Relaxed point defects in CuInMgTe3 (C2221)

Each is one defect in a periodic cell, named by the atoms that it adds and removes. Nearby atoms may have rearranged, and its site needn't be the most stable one. Unless it was free, the lattice is the bulk crystal's, which may come from another functional.

One Te vacancy (Cu8In8Mg8Te23, charge -1, atomic moments summing to 0.6 μB), relaxed in r2SCAN+rVV10:
47
Lattice="9.4496 -3.1355 -6.2735 9.4496 -3.1355 6.2735 -9.4496 -9.4065 0" pbc="T T T"
Te 3 -11.076 -4.748
Te 9.473 -4.498 -4.703
Te 6.354 -7.989 -4.608
In 1.057 -9.14 -3.566
Mg 4.745 -12.467 -3.112
Cu 7.869 -9.501 -3.141
Mg 4.684 -6.361 -3.083
In 11.023 -6.266 -3.148
Cu 7.952 -3.138 -3.107
Te -3.074 -7.836 -1.662
Te 6.385 -4.66 -1.691
Te 0.059 -11.164 -1.611
Te 6.471 -10.964 -1.566
Te 9.396 -8.033 -1.632
Te 2.939 -7.837 -1.587
Te 0.042 -4.899 -1.525
Te 12.555 -4.621 -1.466
Te 3.09 -1.493 -1.475
Cu 11.322 -9.028 -0.396
Mg 4.664 -9.444 -0.164
Cu 1.552 -12.537 -0.019
In -1.478 -9.504 -0.002
Cu -7.917 -9.4 -0.029
Mg -4.749 -6.394 0.043
Cu 1.568 -6.36 0.002
In 7.931 -6.262 0.026
Mg 14.255 -6.25 0.011
Mg 4.749 -3.174 -0.019
In -1.538 -3.148 0.056
In 8.362 -12.275 0.392
Te 3.092 -11.073 1.464
Te 12.559 -7.923 1.488
Te 3.082 -4.843 1.461
Te 6.47 -14.208 1.634
Te 6.346 -8 1.59
Te 0 -7.674 1.568
Te 9.458 -4.471 1.561
Te -3.101 -11.082 1.678
Mg 4.749 -12.629 3.066
In 1.47 -9.501 3.148
Mg 4.723 -6.341 3.131
In 10.976 -6.249 3.126
Cu 7.908 -3.141 3.145
Cu 7.587 -9.056 3.508
Te 6.384 -4.666 4.595
Te -0.063 -11.184 4.749
Te 3.073 -7.834 4.804

One Mg vacancy (Cu8In8Mg7Te24, charge -1, atomic moments summing to 0.8 μB), relaxed in r2SCAN+rVV10:
47
Lattice="9.4496 -3.1355 -6.2735 9.4496 -3.1355 6.2735 -9.4496 -9.4065 0" pbc="T T T"
Te 3.049 -11.055 -4.788
Te 9.463 -4.51 -4.713
Te 6.373 -7.956 -4.593
Mg 4.785 -12.457 -3.094
Cu 7.876 -9.503 -3.094
In 1.58 -9.317 -3.078
Mg 4.663 -6.326 -3.056
In 11.002 -6.276 -3.1
Cu 7.935 -3.143 -3.131
Te -3.079 -7.753 -1.697
Te 6.398 -4.634 -1.659
Te 0.015 -11.168 -1.579
Te 9.415 -8.03 -1.575
Te -0.016 -4.925 -1.604
Te 6.266 -10.76 -1.545
Te 12.538 -4.578 -1.464
Te 3.086 -1.441 -1.489
Te 3.154 -7.853 -1.342
In 7.859 -12.476 -0.07
Cu -7.931 -9.392 -0.007
In -1.539 -9.413 -0.007
Cu 10.943 -9.404 -0.008
Mg -4.738 -6.275 -0.016
Cu 1.529 -6.324 -0.048
Mg 14.192 -6.278 -0.001
In -1.542 -3.156 0.014
Mg 4.731 -3.147 -0.013
Cu 1.596 -12.452 0.062
In 7.849 -6.334 0.123
Te 3.21 -10.891 1.315
Te 6.221 -8.101 1.482
Te 12.52 -7.946 1.476
Te 3.059 -4.814 1.46
Te 9.48 -4.485 1.545
Te 9.429 -10.768 1.565
Te -0.001 -7.663 1.58
Te 6.394 -14.2 1.658
Te -3.08 -11.071 1.678
Mg 4.656 -12.478 3.027
In 1.608 -9.499 3.076
Cu 7.843 -9.326 3.062
Mg 4.78 -6.378 3.062
In 10.985 -6.258 3.143
Cu 7.941 -3.15 3.13
Te 6.375 -4.646 4.576
Te -0.015 -11.16 4.697
Te 3.048 -7.741 4.781

Te in place of one Mg atom (Cu8In8Mg7Te25, charge +1, atomic moments summing to 0.7 μB), loosely relaxed in r2SCAN+rVV10:
48
Lattice="9.4496 -3.1355 -6.2735 9.4496 -3.1355 6.2735 -9.4496 -9.4065 0" pbc="T T T"
Te 3.049 -11.076 -4.813
Te 9.431 -4.51 -4.7
Te 6.357 -7.965 -4.59
Mg 4.628 -12.611 -3.163
In 1.442 -9.502 -3.156
Cu 7.979 -9.404 -3.186
Mg 4.694 -6.285 -3.155
In 10.947 -6.273 -3.119
Cu 7.874 -3.198 -3.132
Te 6.6 -11.116 -1.854
Te -3.102 -7.771 -1.661
Te -0.08 -11.22 -1.565
Te 9.423 -8.051 -1.555
Te 2.82 -7.615 -1.567
Te 6.345 -4.654 -1.644
Te -0.02 -4.866 -1.547
Te 3.089 -1.45 -1.477
Te 12.475 -4.621 -1.442
Te 5.204 -8.961 -0.414
Cu 1.53 -12.478 0.013
Cu -7.929 -9.451 0.013
In -1.564 -9.42 0.013
Cu 10.944 -9.415 0.001
Mg -4.74 -6.268 -0.008
Mg 14.153 -6.302 -0.023
In 8.003 -6.193 0.012
In -1.577 -3.131 0.036
Mg 4.741 -3.11 -0.002
In 7.955 -12.67 0.088
Cu 1.461 -6.175 0.064
Te 3.074 -10.995 1.393
Te 12.487 -7.945 1.459
Te 0.012 -7.66 1.545
Te 3.062 -4.759 1.47
Te 9.44 -10.799 1.559
Te 9.51 -4.445 1.608
Te 6.325 -14.264 1.692
Te -3.066 -11.089 1.701
Te 6.594 -7.814 1.899
Mg 4.682 -12.508 3.074
In 1.523 -9.441 3.129
Cu 7.998 -9.509 3.234
Mg 4.634 -6.253 3.17
In 11.011 -6.265 3.159
Cu 7.931 -3.155 3.161
Te 6.368 -4.628 4.593
Te 0.014 -11.225 4.713
Te 3.024 -7.761 4.808

Cu in place of one Te atom (Cu9In8Mg8Te23, charge +3), relaxed in r2SCAN+rVV10:
48
Lattice="9.4496 -3.1355 -6.2735 9.4496 -3.1355 6.2735 -9.4496 -9.4065 0" pbc="T T T"
Te 3.073 -11.05 -4.799
Te 9.509 -4.454 -4.721
Te 6.446 -7.89 -4.63
In 1.537 -9.342 -3.191
Cu 7.97 -9.349 -3.185
Mg 4.765 -6.284 -3.185
In 11.097 -6.207 -3.225
Mg 4.764 -12.489 -3.148
Cu 8.018 -3.123 -3.119
Te 6.479 -10.825 -1.69
Te 9.534 -8.021 -1.658
Te -3.117 -7.707 -1.736
Te 6.369 -4.548 -1.729
Te 0.039 -11.105 -1.577
Te 0.03 -4.819 -1.605
Te 3.06 -7.667 -1.501
Te 12.57 -4.561 -1.472
Te 3.078 -1.462 -1.465
Mg 4.396 -9.724 -0.377
In 8.375 -5.851 -0.405
Cu 1.499 -6.225 -0.051
Mg 14.259 -6.25 -0.062
Cu 1.48 -12.584 -0.041
In 7.905 -12.553 0.007
Cu -7.885 -9.373 -0.014
In -1.535 -9.416 0.009
Cu 10.975 -9.283 0.024
In -1.472 -3.087 0.015
Mg 4.76 -3.095 -0.007
Mg -4.663 -6.27 0.106
Te 12.604 -7.913 1.416
Te 3.101 -4.816 1.386
Te 9.462 -10.735 1.477
Te -0.018 -7.56 1.488
Te 3.068 -11.094 1.552
Te 6.457 -14.257 1.653
Te -3.072 -11.04 1.659
Te 9.491 -4.437 1.655
Mg 4.786 -12.688 3.122
In 1.308 -9.385 3.093
In 11.09 -6.281 3.099
Cu 7.916 -3.043 3.13
Cu 8.256 -9.708 3.395
Mg 4.46 -6.012 3.392
Cu 4.081 -9.834 3.579
Te 6.46 -4.622 4.544
Te -0.012 -11.188 4.727
Te 3.032 -7.828 4.821

Mg in place of one Te atom (Cu8In8Mg9Te23, charge +4), relaxed in r2SCAN+rVV10:
48
Lattice="9.4496 -3.1355 -6.2735 9.4496 -3.1355 6.2735 -9.4496 -9.4065 0" pbc="T T T"
Te 9.427 -4.428 -4.768
Te 3.05 -11.09 -4.694
Te 6.444 -7.909 -4.626
In 1.484 -9.165 -3.318
In 11.065 -6.131 -3.349
Mg 4.949 -12.528 -3.196
Cu 7.887 -9.382 -3.117
Mg 4.742 -6.376 -3.134
Cu 8.024 -3.176 -3.046
Te 9.563 -7.988 -1.712
Te -3.053 -7.749 -1.697
Te 6.356 -4.602 -1.703
Te 0.16 -11.089 -1.642
Te 6.3 -10.71 -1.557
Te 0.084 -4.832 -1.591
Te 12.684 -4.594 -1.512
Te 3.056 -7.786 -1.438
Te 3.045 -1.541 -1.377
Mg 3.564 -10.48 -0.991
In 8.416 -5.829 -0.401
Cu 1.702 -12.479 -0.086
Cu 11.134 -9.245 -0.123
In 7.827 -12.484 -0.027
In -1.375 -9.47 0.037
Cu -7.895 -9.354 0.01
Cu 1.546 -6.247 0.001
Mg 14.482 -6.192 -0.015
In -1.533 -3.109 -0.039
Mg 4.731 -3.211 0.059
Mg -4.635 -6.393 0.199
Te 9.442 -10.592 1.342
Te 12.713 -7.901 1.376
Te -0.038 -7.538 1.545
Te -3.002 -11.098 1.58
Te 3.138 -4.916 1.55
Te 9.61 -4.357 1.591
Te 3.127 -11.005 1.699
Te 6.527 -14.171 1.767
Mg 4.805 -9.179 2.965
In 1.18 -9.448 3.142
In 11.104 -6.286 3.054
Cu 7.911 -3.125 3.115
Mg 4.742 -12.741 3.248
Cu 8.276 -9.689 3.376
Mg 3.707 -5.434 4.213
Te 6.37 -4.738 4.441
Te -0.108 -11.234 4.785
Te 3.05 -8.038 4.819

Mg in place of one Te atom (Cu8In8Mg9Te23, charge +1, atomic moments summing to 0.6 μB), loosely relaxed in r2SCAN+rVV10:
48
Lattice="9.4496 -3.1355 -6.2735 9.4496 -3.1355 6.2735 -9.4496 -9.4065 0" pbc="T T T"
Te 3.12 -11.178 -4.783
Te 9.465 -4.531 -4.698
Te 6.35 -8.016 -4.61
In 1.166 -9.51 -3.483
In 11.147 -6.21 -3.197
Mg 4.815 -12.509 -3.058
Cu 7.849 -9.519 -3.122
Mg 4.615 -6.419 -3.142
Cu 7.914 -3.201 -3.111
Te 2.822 -7.889 -1.673
Te 9.324 -7.917 -1.665
Te -3.038 -7.786 -1.723
Te 6.262 -4.647 -1.747
Te 0.032 -4.912 -1.59
Te -0.015 -11.276 -1.535
Te 6.521 -10.978 -1.483
Te 3.102 -1.48 -1.483
Te 12.577 -4.608 -1.414
Cu 11.167 -9.005 -0.352
Mg 4.569 -9.481 -0.242
Cu 1.565 -12.544 0.034
Cu -7.909 -9.451 0.001
In -1.505 -9.471 -0.001
Mg -4.734 -6.376 0.003
Cu 1.511 -6.385 -0.042
Mg 14.29 -6.253 0.02
In 7.887 -6.053 -0.007
Mg 4.724 -3.153 0.009
In -1.546 -3.187 0.051
In 8.485 -12.438 0.522
Mg 8.591 -9.582 0.698
Te 3.068 -4.898 1.428
Te 3.085 -11.052 1.488
Te 6.283 -7.925 1.491
Te 12.523 -7.909 1.47
Te -0.021 -7.665 1.577
Te 9.46 -4.421 1.625
Te 6.511 -14.185 1.655
Te -3.081 -11.089 1.686
Mg 4.761 -12.598 3.073
In 1.468 -9.463 3.148
In 10.995 -6.228 3.141
Mg 4.668 -6.297 3.219
Cu 7.913 -3.085 3.214
Cu 7.617 -9.042 3.337
Te 6.403 -4.665 4.607
Te -0.015 -11.155 4.814
Te 3.005 -7.799 4.859

Mg in place of one Te atom (Cu8In8Mg9Te23, charge -1, atomic moments summing to 0.4 μB), relaxed in r2SCAN+rVV10:
48
Lattice="9.4496 -3.1355 -6.2735 9.4496 -3.1355 6.2735 -9.4496 -9.4065 0" pbc="T T T"
Te 2.933 -11.019 -4.78
Te 9.461 -4.47 -4.729
Te 6.369 -7.995 -4.642
In 1.26 -9.038 -3.293
Mg 4.606 -12.548 -3.233
Cu 7.868 -9.515 -3.159
In 10.974 -6.258 -3.157
Mg 4.748 -6.382 -3.064
Cu 7.973 -3.095 -3.122
Te 6.31 -11.01 -1.772
Te -3.037 -7.833 -1.688
Te 6.428 -4.634 -1.711
Te 0.1 -11.165 -1.598
Te 9.394 -8.069 -1.643
Te 0.104 -4.893 -1.473
Te 12.527 -4.663 -1.456
Te 3.148 -7.801 -1.383
Te 3.085 -1.481 -1.448
Cu 11.192 -9.108 -0.241
Mg 4.74 -9.568 -0.083
Cu -7.952 -9.371 -0.058
Cu 1.537 -12.571 -0.002
In -1.468 -9.519 -0.003
Mg -4.749 -6.403 0.021
In 7.937 -6.272 -0.004
Mg 14.248 -6.283 0.004
Mg 4.743 -3.205 -0.034
In -1.544 -3.129 0.048
Cu 1.598 -6.361 0.059
In 8.146 -12.245 0.182
Te 3.079 -11.124 1.501
Mg 9.407 -10.084 1.533
Te 12.584 -7.95 1.524
Te 3.096 -4.827 1.507
Te 6.452 -14.219 1.599
Te -3.112 -11.109 1.643
Te 6.398 -8.037 1.615
Te 0.008 -7.69 1.568
Te 9.452 -4.512 1.569
Mg 4.766 -12.661 3.077
Mg 4.703 -6.383 3.142
In 11.006 -6.247 3.14
Cu 7.9 -3.155 3.124
In 1.467 -9.514 3.157
Cu 7.717 -9.081 3.487
Te 6.371 -4.689 4.566
Te -0.108 -11.18 4.722
Te 3.036 -7.826 4.83

In in place of one Te atom (Cu8In9Mg8Te23, charge -2, atomic moments summing to 0.5 μB), relaxed in r2SCAN+rVV10:
48
Lattice="9.4496 -3.1355 -6.2735 9.4496 -3.1355 6.2735 -9.4496 -9.4065 0" pbc="T T T"
Te 3.028 -11.074 -4.8
Te 9.451 -4.36 -4.722
Te 6.365 -7.964 -4.63
In 1.241 -9.201 -3.341
Mg 4.692 -12.531 -3.193
In 10.944 -6.188 -3.193
Cu 7.873 -9.473 -3.144
Mg 4.693 -6.379 -3.074
Cu 7.913 -3.085 -3.083
Te 6.375 -10.988 -1.703
Te 9.443 -8.02 -1.674
Te -3.04 -7.798 -1.677
Te 6.397 -4.667 -1.694
Te 0.06 -11.212 -1.538
Te 0.016 -4.888 -1.469
Te 12.544 -4.637 -1.478
Te 3.079 -1.506 -1.468
Te 3.082 -7.835 -1.426
Cu 11.115 -9.194 -0.173
Mg 4.756 -9.504 -0.075
Cu -7.913 -9.355 -0.086
Cu 1.55 -12.599 0.024
In -1.489 -9.486 -0.003
Mg -4.728 -6.366 0.012
Cu 1.574 -6.341 0.021
In 7.915 -6.335 0.003
Mg 14.246 -6.262 -0.01
Mg 4.746 -3.195 -0.032
In -1.501 -3.093 0.085
In 8.202 -12.332 0.24
Te 3.084 -11.101 1.487
Te 12.611 -7.924 1.484
Te 3.053 -4.788 1.483
Te 6.403 -14.216 1.63
In 9.481 -10.162 1.559
Te 0.001 -7.669 1.571
Te 9.464 -4.571 1.562
Te -3.09 -11.12 1.65
Te 6.305 -7.951 1.662
Mg 4.753 -12.618 3.107
Mg 4.66 -6.299 3.149
Cu 7.913 -3.205 3.101
In 1.482 -9.486 3.155
In 10.996 -6.323 3.15
Cu 7.811 -9.204 3.307
Te 6.378 -4.677 4.591
Te -0.083 -11.207 4.676
Te 3.052 -7.806 4.815

In in place of one Cu atom (Cu7In9Mg8Te24, charge +1, atomic moments summing to 0.6 μB), loosely relaxed in r2SCAN+rVV10:
48
Lattice="9.4496 -3.1355 -6.2735 9.4496 -3.1355 6.2735 -9.4496 -9.4065 0" pbc="T T T"
Te 3.243 -10.899 -4.612
Te 6.395 -7.936 -4.622
Te 9.266 -4.712 -4.437
Mg 4.723 -6.272 -3.163
Mg 4.788 -12.591 -3.071
Cu 7.922 -9.418 -3.146
In 1.515 -9.333 -3.023
In 11.022 -6.371 -3.003
Cu 7.86 -3.076 -3.022
Te 6.373 -10.845 -1.661
Te -3.036 -7.76 -1.679
Te 3.292 -1.67 -1.702
Te 0.003 -4.882 -1.576
Te 6.378 -4.662 -1.638
Te 0.005 -11.166 -1.535
Te 9.432 -8.124 -1.53
Te 3.075 -7.665 -1.423
Te 12.52 -4.603 -1.441
Mg -4.659 -6.235 -0.057
Cu 1.52 -12.539 0.008
In 7.884 -12.462 0.04
Cu 10.975 -9.466 -0.002
In -7.946 -9.446 -0.02
In -1.533 -9.408 0.015
Mg 4.725 -9.372 -0.012
In 7.925 -6.318 0
Mg 14.189 -6.27 0.005
Cu 1.509 -6.222 0.004
In -1.569 -3.164 -0.034
Mg 4.761 -3.221 0.024
Te 3.067 -11.058 1.434
Te 12.524 -7.977 1.407
Te -0.018 -7.594 1.519
Te 3.051 -4.798 1.497
Te 9.448 -4.512 1.534
Te 6.426 -14.218 1.648
Te -3.097 -11.076 1.628
Te 9.475 -10.772 1.596
Te 6.395 -7.952 1.681
Mg 4.8 -12.492 3.042
In 1.579 -9.315 3.035
In 10.954 -6.341 3.03
Cu 7.949 -9.406 3.144
Mg 4.74 -6.277 3.123
Cu 7.876 -3.186 3.052
Te -0.185 -10.955 4.469
Te 6.392 -4.598 4.596
Te 3.079 -7.749 4.787
